Relaxed surfaces of Ti3P (I-4)

Miller indices refer to the conventional cell with roughly a = 10.0 Å, c = 5.0 Å. A slab's termination, or an adsorbate's site, needn't be the most stable one. Unless it was free, the lattice is the bulk crystal's, which may come from another functional.

A (110) slab (8 P and 24 Ti atoms), relaxed in r2SCAN:
32
Lattice="4.9455 0 0 2.4728 7.048 0 0 0 27.3498" pbc="T T F"
Ti 4.878 3.225 7.492
Ti 6.127 5.839 7.609
P 3.637 5.331 7.715
Ti 1.302 0.764 7.955
P 3.775 1.184 8.287
Ti 2.317 3.378 8.805
Ti 2.487 6.356 9.908
Ti 5.077 4.846 9.951
Ti 5.021 2.192 10.313
Ti 2.479 0.732 10.419
Ti 2.397 3.718 11.501
P 3.862 5.867 11.921
P 3.586 1.752 12.499
Ti 6.301 6.265 12.5
Ti 1.138 1.176 12.898
Ti 4.963 3.774 12.956
Ti 2.49 3.274 14.394
Ti 3.611 5.872 14.452
Ti 3.828 0.783 14.85
P 6.059 5.296 14.851
P 1.389 1.181 15.429
Ti 4.87 3.33 15.849
Ti 4.952 6.316 16.93
Ti 2.548 4.856 17.037
Ti 4.959 0.692 17.441
Ti 2.604 2.202 17.399
Ti 4.79 3.67 18.544
P 6.248 5.864 19.063
Ti 3.774 6.284 19.395
P 1.164 1.716 19.635
Ti 3.655 1.209 19.74
Ti 2.405 3.823 19.858

A (101) slab (12 P and 36 Ti atoms), relaxed in r2SCAN with the first 16 atoms held:
48
Lattice="7.4692 0 0 0.8186 7.4242 0 0 0 27.4067" pbc="T T F"
Ti 5.443 3.417 11.78
Ti 7.181 6.052 11.898
Ti 4.387 6.345 12.465
P 5.36 0.893 12.552
Ti 0.682 3.514 12.921
P 2.019 5.718 12.915
Ti 0.361 0.704 13.128
Ti 3.111 1.695 13.322
P 5.994 4.822 13.785
Ti 3.476 4.206 14.288
Ti 5.968 2.443 14.52
Ti 5.911 7.153 14.8
Ti 3.083 7.038 14.973
Ti 0.667 5.43 15.052
Ti 1.27 2.597 15.487
P 7.397 0.482 15.627
Ti 7.11 4.9 7.536
Ti 1.248 7.399 7.627
Ti 5.212 0.332 8.006
P 7.011 2.271 7.972
P 3.607 7.269 8.439
Ti 2.317 5.051 8.499
Ti 1.939 2.184 8.776
Ti 4.923 3.143 9.064
P 7.575 6.291 9.419
Ti 5.092 5.701 9.841
Ti 7.6 3.895 10.022
Ti 6.725 1.206 10.327
Ti 3.91 1.096 10.491
Ti 2.299 6.893 10.578
Ti 2.905 4.071 10.998
P 1.557 1.943 11.206
Ti 3.786 1.963 16.283
Ti 5.522 4.581 16.359
Ti 2.755 4.868 16.939
P 4.576 6.876 16.966
P 7.844 4.222 17.283
Ti 6.507 2.011 17.423
Ti 7.033 6.621 17.588
Ti 1.488 0.193 17.688
P 4.355 3.339 18.308
Ti 1.842 2.766 18.595
Ti 4.346 0.938 18.998
Ti 4.308 5.683 19.06
Ti 6.537 3.964 19.332
Ti 1.326 5.443 19.367
Ti 7.295 0.835 19.705
P 6.491 6.406 20.065

A (100) slab (12 P and 36 Ti atoms), relaxed in r2SCAN:
48
Lattice="4.9455 0 0 0 9.9673 0 0 0 29.0835" pbc="T T F"
Ti 3.791 1.532 7.533
P 1.361 2.039 7.476
Ti 4.765 5.863 8.083
Ti 2.418 4.192 8.257
Ti 1.142 9.746 8.519
Ti 2.449 7.161 8.889
P 3.598 9.487 8.957
Ti 4.941 3.188 9.246
Ti 2.497 1.79 9.906
P 1.11 5.388 10.051
Ti 0.034 7.776 10.21
Ti 3.602 5.268 10.666
Ti 0.096 0.795 10.948
Ti 2.404 8.882 11.17
P 3.856 2.902 11.673
Ti 1.355 3.593 11.782
Ti 1.353 6.375 12.355
P 3.854 7.063 12.451
Ti 2.395 1.073 12.853
Ti 0.121 9.151 13.128
Ti 3.619 4.712 13.453
Ti 0.026 2.164 13.859
P 1.121 4.582 14.134
Ti 2.488 8.164 14.207
P 3.594 0.401 14.95
Ti 0.015 6.787 14.877
Ti 2.499 2.82 15.225
Ti 1.147 0.271 15.63
Ti 2.594 5.8 15.955
Ti 4.868 3.911 16.23
P 1.381 7.888 16.633
Ti 3.826 8.576 16.729
Ti 3.828 1.39 17.302
P 1.384 2.081 17.411
Ti 4.877 6.069 17.914
Ti 2.569 4.188 18.136
Ti 1.129 9.683 18.418
Ti 2.507 7.175 18.874
P 3.582 9.563 19.032
Ti 0.024 3.194 19.178
Ti 2.468 1.796 19.837
P 1.126 5.464 20.127
Ti 4.922 7.79 20.195
Ti 3.615 5.205 20.565
Ti 4.891 0.792 20.827
Ti 2.292 9.088 21.001
P 3.834 2.944 21.607
Ti 1.318 3.451 21.55

A (141) slab (20 P and 60 Ti atoms), relaxed in r2SCAN with the first 24 atoms held:
80
Lattice="10.2325 0 0 -1.2691 11.0542 0 0 0 24.7274" pbc="T T F"
P 6.237 4.183 10.67
Ti 5.157 8.321 10.796
P 8.653 0.724 10.862
P 5.039 0.825 11.694
Ti 8.444 4.934 11.809
Ti 1.512 5.526 11.778
Ti -0.164 2.625 11.917
Ti 0.36 9.198 12.024
Ti 7.088 2.267 12.142
P 3.598 6.995 12.248
Ti 4.398 3.233 12.35
Ti 2.491 0.976 12.373
Ti 3.087 9.604 12.443
Ti 7.603 7.909 12.451
Ti 5.875 10.437 12.464
Ti 5.836 5.755 12.559
P -0.41 6.807 12.841
P 2.006 3.348 13.034
Ti 8.742 10.945 12.968
P 8.624 3.449 13.866
Ti 5.097 8.15 13.949
Ti 1.797 7.558 13.98
Ti 3.421 5.249 14.089
Ti 5.215 0.768 14.196
P 6.869 6.604 7.262
Ti 4.687 0.346 7.599
Ti 0.023 10.672 7.58
Ti 1.598 8.469 7.695
P 6.645 1.803 7.915
Ti 3.363 3.909 7.879
Ti 8.869 8.081 7.853
Ti 6.073 4.343 8.09
Ti 4.356 6.713 8.09
Ti 6.226 8.921 8.096
Ti 8.833 0.493 8.205
Ti 8.927 5.286 8.151
Ti 0.455 2.761 8.278
P 2.656 1.532 8.468
P 3.833 9.129 8.646
Ti 1.618 5.679 8.8
Ti 4.833 2.318 9.645
Ti 8.135 2.887 9.565
P 0.189 9.238 9.569
Ti 6.975 6.56 9.813
Ti 5.22 11.026 9.754
Ti 2.241 10.674 9.916
Ti 0.787 0.628 10.097
P -0.035 4.389 10.107
Ti -0.5 6.963 10.25
Ti 7.861 9.395 10.164
Ti 4.027 5.272 10.273
Ti 2.299 7.816 10.27
Ti 2.217 3.145 10.37
Ti 0.47 4.892 14.377
P 7.2 9.628 14.44
Ti 7.994 5.825 14.542
Ti 7.971 1.158 14.592
Ti 0.494 1.993 14.617
Ti 6.123 3.608 14.556
Ti 0.978 10.538 14.57
Ti -0.781 8.386 14.726
P 3.185 9.43 15.038
Ti 3.343 2.507 15.105
P 5.567 5.993 15.133
P 2.005 6.095 16.203
Ti 7.01 7.835 16.196
Ti 5.376 10.207 16.159
Ti 8.741 3.353 16.317
Ti 8.655 10.709 16.257
Ti 4.059 7.511 16.431
P 1.771 1.093 16.539
Ti 5.948 2.027 16.608
Ti 1.251 8.644 16.608
Ti 1.449 3.643 16.731
Ti 4.205 4.547 16.679
Ti -0.586 6.152 16.67
Ti 3.982 0.075 16.823
Ti 6.81 5.054 17.049
P 8.06 0.996 17.144
P 9.121 8.468 17.31

A (310) slab (16 P and 48 Ti atoms), relaxed in r2SCAN with the first 24 atoms held:
64
Lattice="4.9455 0 0 2.4728 15.7597 0 0 0 26.9401" pbc="T T F"
Ti 3.819 1.223 11.302
Ti 2.569 5.843 11.397
Ti 4.946 12.515 11.409
P 1.372 1.837 11.637
Ti 3.599 15.053 11.818
P 3.573 10.498 11.91
P 6.046 14.718 12.432
Ti 6.072 10.163 12.524
P 1.372 7.619 12.705
Ti 2.569 3.613 12.945
Ti 2.474 12.701 12.933
Ti 3.819 8.233 13.04
Ti 4.85 5.502 13.286
Ti 4.945 2.338 13.654
Ti 2.472 0.814 13.84
Ti 4.85 13.41 14.208
Ti 3.819 10.679 14.454
Ti 2.569 15.299 14.549
Ti 2.474 6.211 14.561
P 6.318 11.293 14.789
Ti 6.072 8.749 14.97
P 1.101 4.194 15.062
P 3.573 8.414 15.584
Ti 3.599 3.859 15.676
Ti 5.015 14.834 7.501
Ti 2.514 13.232 7.638
Ti 2.633 10.256 8.022
Ti 1.273 7.563 8.32
Ti 4.882 3.111 8.394
P 3.766 8.05 8.359
Ti 5.138 12.208 8.352
P 3.502 1.067 8.758
Ti 3.612 5.612 8.789
P 1.137 5.233 9.125
Ti 1.059 0.688 9.345
P 3.846 13.946 9.578
Ti 2.484 3.228 9.809
Ti 5.011 9.914 9.756
Ti 6.303 14.515 9.905
Ti 2.4 11.776 10.101
Ti 2.453 8.679 10.457
Ti 4.958 7.103 10.683
Ti 4.865 3.976 11.022
P 3.848 1.329 15.85
Ti 4.944 6.387 16.114
Ti 2.57 13.074 16.085
Ti 1.352 1.944 16.191
Ti 4.89 14.948 16.461
Ti 4.956 11.832 16.799
Ti 2.447 10.245 17.01
Ti 2.371 7.128 17.402
Ti 1.257 4.358 17.63
Ti 4.99 8.97 17.745
Ti 2.507 15.706 17.679
P 3.726 4.94 17.902
Ti 3.632 2.399 18.13
P 6.109 13.69 18.339
P 1.137 2.094 18.729
Ti 3.636 13.328 18.689
Ti 4.974 6.712 18.991
Ti 2.458 0.03 19.109
P 3.783 10.889 19.095
Ti 6.232 11.369 19.143
Ti 2.584 8.76 19.386

A (001) slab (20 P and 60 Ti atoms), relaxed in r2SCAN:
80
Lattice="9.9673 0 0 0 9.9673 0 0 0 27.2843" pbc="T T F"
Ti 1.258 0.317 7.583
P 9.459 2.071 7.589
P 0.509 7.897 7.589
Ti 8.709 9.65 7.583
Ti 4.155 1.038 8.737
Ti 7.143 1.803 8.686
Ti 1.706 2.793 8.7
Ti 8.261 7.174 8.7
Ti 2.824 8.164 8.686
Ti 5.813 8.93 8.737
Ti 8.998 4.102 8.945
Ti 0.969 5.866 8.945
P 2.076 0.374 9.85
P 7.891 9.593 9.85
Ti 3.54 4.705 9.886
Ti 6.427 5.262 9.886
Ti 9.701 1.38 10.032
P 5.356 2.973 9.991
P 4.612 6.994 9.991
Ti 0.266 8.587 10.032
Ti 3.17 2.185 11.139
Ti 7.772 3.16 11.131
Ti 0.827 3.88 11.077
Ti 9.14 6.087 11.077
Ti 2.195 6.808 11.131
Ti 6.797 7.782 11.139
Ti 6.047 0.845 11.179
Ti 3.92 9.122 11.179
Ti 1.377 0.302 12.328
P 2.91 4.6 12.292
P 7.058 5.367 12.292
Ti 8.59 9.666 12.328
P 9.535 2.072 12.543
Ti 5.25 3.6 12.499
Ti 4.717 6.367 12.499
P 0.432 7.895 12.543
Ti 4.171 1.079 13.54
Ti 5.796 8.888 13.54
Ti 7.117 1.781 13.632
Ti 2.85 8.187 13.632
Ti 1.781 2.85 13.652
Ti 8.888 4.171 13.744
Ti 1.079 5.796 13.744
Ti 8.187 7.117 13.652
P 2.072 0.432 14.741
P 7.895 9.535 14.741
Ti 3.6 4.717 14.785
Ti 6.367 5.25 14.785
Ti 9.666 1.377 14.956
P 5.367 2.91 14.993
P 4.6 7.058 14.993
Ti 0.302 8.59 14.956
Ti 7.782 3.17 16.145
Ti 0.845 3.92 16.105
Ti 9.122 6.047 16.105
Ti 2.185 6.797 16.145
Ti 6.087 0.827 16.207
Ti 3.16 2.195 16.153
Ti 6.808 7.772 16.153
Ti 3.88 9.14 16.207
Ti 1.38 0.266 17.252
P 2.973 4.612 17.294
P 6.994 5.356 17.294
Ti 8.587 9.701 17.252
P 9.593 2.076 17.435
Ti 5.262 3.54 17.398
Ti 4.705 6.427 17.398
P 0.374 7.891 17.435
Ti 4.102 0.969 18.339
Ti 5.866 8.998 18.339
Ti 8.93 4.155 18.547
Ti 1.038 5.813 18.547
Ti 7.174 1.706 18.585
Ti 1.803 2.824 18.598
Ti 8.164 7.143 18.598
Ti 2.793 8.261 18.585
P 2.071 0.509 19.695
Ti 9.65 1.258 19.701
Ti 0.317 8.709 19.701
P 7.897 9.459 19.695

A (112) slab (20 P and 60 Ti atoms), relaxed in r2SCAN with the first 27 atoms held:
80
Lattice="7.4692 0 0 0 14.0959 0 0 0 25.8879" pbc="T T F"
P 1.565 1.753 10.871
Ti 5.443 3.33 10.964
Ti 1.485 13.318 11.104
P 2.019 5.871 11.318
Ti 6.787 10.314 11.538
Ti 0.682 3.781 12.017
P 5.994 5.295 12.425
Ti 2.089 10.766 12.408
P 5.36 1.177 12.491
Ti 6.362 12.917 12.582
Ti 5.911 7.826 12.657
Ti 3.083 7.771 12.857
Ti 3.111 2.18 12.969
Ti 3.568 13.373 13.027
Ti 0.361 1.179 13.097
Ti 3.476 4.868 13.098
P 0.746 8.801 13.205
Ti 4.625 10.378 13.298
Ti 0.667 6.27 13.437
P 1.2 12.919 13.652
Ti 5.968 3.267 13.871
Ti 7.333 10.829 14.35
Ti 1.27 3.718 14.741
P 4.542 8.225 14.824
P 5.176 12.343 14.759
Ti 5.544 5.869 14.915
Ti 5.092 0.778 14.99
Ti 2.427 3.83 7.441
P 0.097 5.459 7.744
P 7.035 1.062 7.799
Ti 3.683 10.795 7.994
Ti 0.141 7.95 8.141
Ti 0.461 12.846 8.072
Ti 4.764 7.803 8.213
Ti 5.192 13.37 8.36
Ti 1.99 1.204 8.486
Ti 4.882 2.245 8.47
Ti 5.034 4.893 8.525
P 2.453 8.721 8.546
Ti 2.276 6.19 8.816
Ti 6.115 10.376 8.754
P 2.78 12.946 8.911
Ti 0.15 3.284 9.006
Ti 1.461 10.791 9.623
Ti 2.919 3.715 10.041
P 6.781 12.345 10.121
P 6.183 8.222 10.187
Ti 6.732 0.791 10.314
Ti 7.165 5.892 10.253
Ti 3.922 0.706 10.487
Ti 3.963 9.249 10.611
Ti 4.398 6.335 10.679
Ti 4.271 11.937 10.697
Ti 1.208 8.222 10.786
Ti 2.263 0.713 15.243
Ti 2.757 6.335 15.376
Ti 2.278 9.228 15.352
P 7.382 1.772 15.496
Ti 7.017 8.207 15.453
Ti 2.628 11.92 15.469
Ti 7.33 13.318 15.741
Ti 3.793 3.326 15.757
P 0.396 5.854 15.955
Ti 5.13 10.304 16.259
Ti 6.488 3.76 16.73
Ti 0.439 10.731 17.06
P 4.47 5.307 17.166
Ti 4.251 7.754 17.209
Ti 4.743 12.894 17.17
P 3.732 1.102 17.329
Ti 1.521 2.339 17.406
Ti 1.363 7.816 17.517
Ti 6.247 1.131 17.649
Ti 1.987 4.95 17.62
Ti 1.908 13.369 17.686
Ti 3.045 10.562 17.806
P 6.454 8.775 17.877
Ti 6.595 6.306 17.952
P 7.006 12.919 18.228
Ti 4.278 3.221 18.459

A (211) slab (16 P and 48 Ti atoms), relaxed in r2SCAN with the first 25 atoms held:
64
Lattice="7.4692 0 0 -2.4559 9.9335 0 0 0 27.6086" pbc="T T F"
Ti 1.107 0.269 11.419
P 5.086 6.039 11.388
Ti 1.445 9.565 11.424
Ti 3.174 2.26 12.003
Ti 5.969 3.793 12.004
Ti 1.207 4.854 12.433
Ti 5.984 1.026 12.75
Ti 4.652 8.167 12.715
P 0.656 2.431 12.78
P -0.347 8.595 13.143
Ti 3.743 5.207 13.337
Ti 1.902 7.546 13.511
Ti -0.955 6.14 13.636
P 4.632 2.802 13.972
Ti 3.568 0.37 14.219
Ti 0.74 0.472 14.4
Ti 2.263 2.92 14.735
Ti -0.53 3.558 14.73
P 3.449 9.327 14.699
Ti 1.537 5.549 15.314
Ti 4.331 7.081 15.315
Ti -0.43 8.143 15.744
Ti 5.471 1.522 16.026
Ti 4.346 4.314 16.061
P -0.981 5.72 16.091
P 5.463 6.133 7.45
Ti 4.549 3.717 7.685
Ti 1.518 3.899 7.89
P -0.659 2.725 8.128
Ti 3.074 6.209 8.154
Ti 0.292 6.899 8.191
Ti 0.114 0.465 8.666
Ti 2.297 8.919 8.802
Ti 2.845 1.561 9.334
Ti -1.148 4.85 9.426
P -0.23 9.072 9.361
Ti 5.118 7.673 9.454
P 1.306 5.322 9.869
Ti 5.38 1.918 10.029
Ti 3.553 4.227 10.163
Ti 0.735 2.839 10.314
P 3.83 9.481 10.647
Ti 2.76 7.046 10.879
Ti -0.087 7.133 11.077
P 0.484 1.961 16.407
Ti 2.081 8.509 16.724
Ti 2.708 0.882 16.892
Ti 4.881 9.448 16.935
P 2.975 6.084 17.278
Ti 1.936 3.671 17.523
Ti -0.897 3.734 17.714
P 4.289 2.666 17.959
Ti 5.275 6.856 18.009
Ti 0.613 6.234 18.125
Ti 5.192 0.434 18.679
Ti -0.136 8.841 18.673
Ti 0.406 1.487 18.909
Ti 3.797 4.746 19.266
Ti 2.829 7.549 19.317
P 4.857 9.003 19.405
P -1.234 5.275 19.699
Ti 2.9 2.151 19.853
Ti 0.913 4.073 19.957
Ti 5.644 2.804 20.16

A (321) slab (20 P and 60 Ti atoms), relaxed in r2SCAN with the first 26 atoms held:
80
Lattice="7.4692 0 0 3.3759 13.6303 0 0 0 26.1204" pbc="T T F"
Ti 4.561 6.823 11.085
Ti 7.333 7.801 11.149
P 1.475 3.996 11.22
P 4.267 11.151 11.405
Ti 6.802 2.625 11.531
Ti 3.833 13.538 12.176
P 5.45 4.645 12.286
P 2.927 0.427 12.487
Ti 5.15 9.122 12.549
Ti 7.858 10.256 12.707
Ti 7.757 5.562 12.837
Ti 2.356 7.635 12.92
Ti 3.082 4.945 12.997
Ti 4.387 2.346 13.116
Ti 8.553 13.129 13.099
Ti 1.558 2.489 13.267
Ti 2.924 10.817 13.498
P 7.307 7.99 13.633
Ti 5.696 11.795 13.562
P 6.723 1.515 13.818
Ti 5.165 6.619 13.944
Ti 6.289 3.902 14.589
P 3.813 8.639 14.699
P 1.29 4.422 14.901
Ti 3.513 13.117 14.962
Ti 2.844 0.62 15.12
Ti 7.138 5.351 7.506
P 4.637 10.31 7.552
P 2.077 6.117 7.727
Ti 0.904 1.189 7.759
Ti 3.694 2.284 8.148
Ti 6.926 11.245 8.077
Ti 9.718 10.552 8.191
Ti 8.953 13.323 8.212
Ti 3.617 7.986 8.253
Ti 4.348 5.185 8.407
Ti 8.21 8.12 8.523
Ti 1.537 3.81 8.715
P 6.416 13.598 8.704
Ti 6.257 2.812 8.773
P 5.907 7.127 8.916
Ti 4.294 12.289 9.119
Ti 5.481 9.52 9.775
P 7.094 0.659 9.89
Ti 6.766 5.109 10.15
P 7.936 10.07 10.056
Ti 2.041 6.29 10.34
Ti 1.925 1.559 10.381
Ti 3.975 3.661 10.522
Ti 4.704 0.931 10.563
Ti 2.701 9.12 10.677
Ti 9.403 11.984 10.664
Ti 6.551 12.126 10.838
Ti 6.119 9.539 15.264
Ti 8.164 11.653 15.374
Ti 2.771 6.332 15.542
Ti 8.921 8.929 15.452
Ti 3.519 3.496 15.567
Ti 7.375 6.488 15.742
Ti 5.348 1.182 15.927
Ti 0.679 2.155 15.963
P 5.667 11.987 16.035
P 5.102 5.483 16.195
Ti 3.54 10.669 16.347
Ti 4.646 7.83 16.973
P 9.62 12.668 17.178
Ti 6.029 3.506 17.418
Ti 1.273 4.531 17.424
P 7.105 8.434 17.39
Ti 4.469 13.555 17.587
Ti 3.151 2.006 17.734
Ti 7.207 13.016 17.741
Ti 1.883 7.408 17.844
Ti 8.622 10.386 17.886
Ti 5.737 10.448 18.012
Ti 3.727 5.03 18.137
Ti 6.437 6.122 18.312
P 0.658 2.291 18.465
P 3.39 9.353 18.496
Ti 5.952 1.067 18.628

A (231) slab (20 P and 60 Ti atoms), relaxed in r2SCAN with the first 29 atoms held:
80
Lattice="7.4692 0 0 -3.3759 13.6303 0 0 0 25.8874" pbc="T T F"
Ti 2.304 5.815 10.846
P 0.347 9.633 10.87
P 4.021 11.317 11.213
Ti 0.682 1.75 11.298
Ti 3.111 0.106 12.176
Ti 5.443 2.417 12.228
Ti 5.114 5.381 12.223
P 0.162 6.177 12.205
Ti -1.445 8.191 12.218
P 3.656 7.422 12.284
Ti -1.112 11.082 12.275
Ti 1.716 11.282 12.332
Ti 2.908 3.379 12.357
Ti 1.349 8.337 12.839
Ti -3.015 13.11 12.967
Ti 0.136 3.89 13.193
Ti 3.941 9.809 13.26
P 1.984 13.627 13.283
P 1.565 1.681 13.626
Ti 2.319 5.744 13.711
Ti 4.748 4.101 14.589
Ti -0.388 6.412 14.642
Ti -0.718 9.375 14.636
P 1.8 10.171 14.618
Ti 0.193 12.186 14.631
Ti 3.901 1.446 14.688
Ti 6.729 1.646 14.745
P -2.176 11.417 14.697
Ti 4.545 7.373 14.77
P 1.018 11.814 7.323
Ti 2.817 0.139 7.509
Ti 3.04 3.108 7.508
Ti 3.874 5.741 7.54
P -2.9 13.109 7.484
Ti 5.857 3.301 7.598
Ti -1.306 8.003 7.619
Ti -1.424 11.088 7.556
Ti 3.859 8.965 7.809
Ti 5.624 0.338 8.033
Ti 1.206 5.03 8.203
Ti 0.905 9.514 8.339
Ti 0.681 1.865 8.461
P -1.277 5.605 8.474
P 2.272 7.294 8.75
Ti 3.165 11.398 8.748
Ti 3.529 1.369 9.793
P 6.017 2.166 9.807
Ti 4.385 4.182 9.786
Ti -1.889 9.767 9.778
Ti 0.419 12.038 9.778
P 2.039 3.401 9.907
Ti 4.676 7.076 9.852
Ti 0.034 7.281 9.932
Ti -2.065 12.99 9.951
Ti -0.272 4.331 10.415
Ti 2.788 9.122 10.49
Ti 2.601 13.501 10.781
Ti 2.974 12.351 15.318
Ti 1.98 3.45 15.389
Ti 1.773 7.89 15.579
Ti 1.462 0.209 15.742
P -0.482 4.001 15.71
P 3.194 5.716 16.017
Ti 3.953 9.736 16.068
Ti 5.182 2.59 16.919
Ti -1.083 8.103 17.029
Ti 1.301 10.283 17.042
Ti 0.85 13.315 17.017
Ti 5.45 5.472 17.078
Ti 0.925 5.625 17.138
Ti -1.351 11.337 17.082
P 6.771 0.533 17.212
P 2.856 1.776 17.184
Ti 0.577 2.673 17.572
Ti 3.513 7.569 17.76
Ti 3.121 4.176 17.935
Ti 3.588 11.735 18.041
P 1.132 7.933 18.079
Ti 1.573 0.033 18.427
P 4.874 9.612 18.401

A (150) slab (24 P and 72 Ti atoms), relaxed in r2SCAN:
96
Lattice="4.9455 0 0 2.4728 25.4118 0 0 0 25.5581" pbc="T T F"
Ti 3.886 7.842 7.519
Ti 4.833 11.258 7.575
Ti 4.855 16.089 7.633
P 4.004 13.653 7.7
Ti 5.108 4.007 7.767
Ti 4.975 19.191 7.771
P 6.05 21.403 7.824
P 3.514 0.174 7.884
P 1.459 7.771 8.006
Ti 3.591 22.058 7.967
Ti 3.58 24.946 8.004
Ti 2.511 2.429 8.283
Ti 2.516 5.451 8.315
Ti 1.504 13.653 8.364
Ti 2.434 17.294 8.378
Ti 2.454 10.043 8.47
Ti 6.189 23.48 9.185
Ti 4.928 1.599 9.405
Ti 2.517 19.767 9.38
Ti 4.948 6.294 9.494
Ti 4.839 9.353 9.628
P 3.841 3.923 9.806
P 6.059 11.58 9.831
Ti 3.625 12.242 9.845
Ti 3.627 15.069 9.833
P 6.058 15.73 9.815
Ti 4.869 17.971 10.027
P 3.778 23.479 9.989
Ti 4.901 21.032 10.132
Ti 2.429 0.382 10.324
Ti 2.581 7.564 10.267
Ti 1.341 3.921 10.431
Ti 1.341 13.66 11.228
Ti 2.47 17.223 11.297
Ti 2.568 10.025 11.431
Ti 2.416 21.964 11.389
P 6.305 19.544 11.59
Ti 7.282 25.015 11.564
Ti 3.576 2.495 11.85
P 1.11 6.021 11.843
P 1.072 1.794 11.863
Ti 3.608 5.336 11.873
P 3.847 13.685 11.942
Ti 4.858 8.203 12.09
Ti 4.963 11.275 12.176
Ti 4.967 15.984 12.235
Ti 4.986 23.228 12.171
Ti 3.808 19.555 12.292
Ti 1.335 3.902 13.266
Ti 2.494 7.473 13.323
Ti 2.514 0.229 13.387
Ti 2.491 12.182 13.383
Ti 2.385 15.254 13.468
P 1.374 9.772 13.617
P 3.583 17.436 13.715
Ti 6.081 18.121 13.686
Ti 6.049 20.962 13.708
P 3.545 21.663 13.695
P 3.832 3.913 13.969
Ti 2.336 23.853 13.995
Ti 5.04 13.432 14.127
Ti 4.889 1.493 14.169
Ti 4.943 6.234 14.261
Ti 3.814 9.797 14.33
Ti 3.814 19.536 15.127
Ti 4.902 23.075 15.234
Ti 5.054 15.893 15.291
Ti 2.428 2.425 15.426
Ti 2.396 5.486 15.532
P 3.778 25.39 15.569
P 3.585 7.727 15.743
Ti 1.154 8.388 15.725
Ti 1.152 11.215 15.713
P 3.586 11.877 15.727
P 6.313 19.534 15.752
Ti 2.366 14.104 15.93
Ti 2.475 17.163 16.064
Ti 4.989 3.69 16.178
Ti 2.455 21.858 16.153
Ti 6.189 25.389 16.373
Ti 4.927 13.414 17.088
Ti 4.907 6.163 17.181
Ti 3.977 9.804 17.194
Ti 4.989 18.006 17.243
Ti 4.984 21.028 17.275
Ti 1.118 1.399 17.591
P 3.932 15.686 17.552
Ti 3.58 23.923 17.554
P 3.577 2.054 17.734
P 5.987 23.283 17.674
Ti 2.502 4.266 17.787
Ti 2.635 19.45 17.791
Ti 2.382 7.368 17.925
P 1.531 9.804 17.859
Ti 2.36 12.199 17.983
Ti 6.359 15.615 18.039

A (301) slab (16 P and 48 Ti atoms), relaxed in r2SCAN with the first 25 atoms held:
64
Lattice="9.9673 0 0 4.9837 8.9369 0 0 0 25.3984" pbc="T T F"
Ti 5.267 0.89 10.93
Ti 6.782 8.457 10.948
Ti 6.367 4.055 11.047
Ti 11.054 5.206 11.183
Ti 4.7 6.538 11.39
Ti 10.781 2.252 11.488
Ti 3.6 3.739 11.518
Ti 12.13 7.888 11.798
Ti 7.805 1.777 12.025
P 9.56 0.017 12.184
P 7.056 6.198 12.338
Ti 9.154 7.57 12.441
Ti 8.88 4.299 12.533
Ti 3.185 1.205 12.873
P 5.391 2.537 12.866
P 12.879 5.743 13.015
Ti 11.766 3.625 13.706
Ti 5.267 4.995 13.688
Ti 6.367 8.16 13.805
Ti 6.071 0.374 13.94
Ti 9.684 1.706 14.148
Ti 10.781 6.358 14.246
Ti 13.567 7.844 14.276
Ti 7.146 3.056 14.555
Ti 7.805 5.882 14.783
P 10.225 3.342 7.449
Ti 8.411 1.722 7.54
P 7.86 6.564 7.585
Ti 7.077 4.292 8.208
Ti 10.117 5.744 8.205
Ti 11.296 8.894 8.441
Ti 1.09 1.253 8.654
Ti 4.784 2.397 8.679
Ti 5.794 7.107 8.769
Ti 8.594 8.574 8.824
Ti 2.14 3.779 9.025
P 4.621 4.835 9.244
Ti 12.68 6.57 9.252
P 7.079 2.095 9.599
Ti 8.885 0.238 9.818
Ti 9.172 3.424 9.799
Ti 8.146 6.004 10.131
P 10.349 7.34 10.139
P 2.946 1.674 10.264
P 9.538 4.118 14.939
P 2.056 1.363 15.098
Ti 4.163 2.699 15.194
Ti 8.871 8.441 15.305
Ti 3.222 5.314 15.615
P 5.434 6.668 15.563
P 7.88 0.898 15.771
Ti 0.293 0.159 16.439
Ti 11.336 3.324 16.545
Ti 5.985 4.487 16.568
Ti 11.785 7.727 16.558
Ti 5.726 1.49 16.937
Ti 9.763 5.819 16.874
Ti 8.54 3.03 16.961
Ti 7.222 7.143 17.226
Ti 2.835 1.114 17.494
P 9.561 8.232 17.727
Ti 3.826 3.606 17.829
P 12.07 5.47 17.841
Ti 4.38 6.622 17.768

A (121) slab (16 P and 48 Ti atoms), relaxed in r2SCAN with the first 24 atoms held:
64
Lattice="7.4692 0 0 2.4559 9.9335 0 0 0 27.429" pbc="T T F"
Ti 5.114 5.811 11.375
P 7.632 6.588 11.551
P 1.565 1.882 11.838
P 3.656 7.777 11.931
Ti 7.605 4.13 11.955
Ti 6.024 8.539 12.054
Ti 8.818 8.529 12.691
Ti 3.901 1.396 12.811
Ti 6.729 1.576 12.915
Ti 2.319 5.802 12.908
Ti 4.748 3.995 13.36
Ti 3.941 9.855 13.457
Ti 1.998 3.195 13.975
Ti 7.081 6.224 13.972
Ti 4.545 7.125 14.331
P 6.998 3.62 14.407
Ti 6.751 9.1 14.686
P 9.269 9.876 14.862
P 3.202 5.17 15.149
P 2.838 1.132 15.242
Ti 9.243 7.419 15.266
Ti 5.206 1.894 15.365
Ti 0.53 1.885 16.002
Ti 5.539 4.684 16.122
Ti 8.734 6.711 7.619
Ti 6.223 9.495 7.587
P 6.276 6.937 7.765
Ti 1.428 0.501 7.992
Ti 3.605 2.499 8.181
P 6.01 3.256 8.223
P 2.08 4.495 8.523
Ti 5.92 0.821 8.635
P 2.335 8.6 8.561
Ti 4.465 5.195 8.711
Ti 7.229 5.232 9.365
Ti 4.686 8.001 9.386
Ti 0.711 2.545 9.483
Ti 7.529 8.22 9.654
Ti 3.135 0.716 10.083
Ti 2.313 6.529 10.16
Ti 5.432 2.931 10.648
Ti 2.819 9.867 10.644
Ti 2.93 3.83 10.969
P 5.377 0.344 11.107
Ti 3.944 9.097 16.225
Ti 8.376 4.859 16.266
Ti 6.34 7.311 16.683
Ti 3.089 3.215 16.819
Ti 3.604 6.448 17.277
Ti 8.716 9.481 17.263
Ti 3.732 0.477 17.647
P 8.576 6.888 17.698
Ti 5.921 2.396 17.976
P 0.955 3.224 18.312
P 4.781 8.463 18.497
Ti 0.969 0.735 18.592
P 4.481 4.361 18.562
Ti 6.783 5.275 18.599
Ti 2.221 5.21 19.235
Ti 3.223 2.442 19.448
Ti 2.439 8.056 19.437
Ti 7.102 8.074 19.354
Ti 5.84 0.406 19.742
Ti 4.658 6.41 19.886
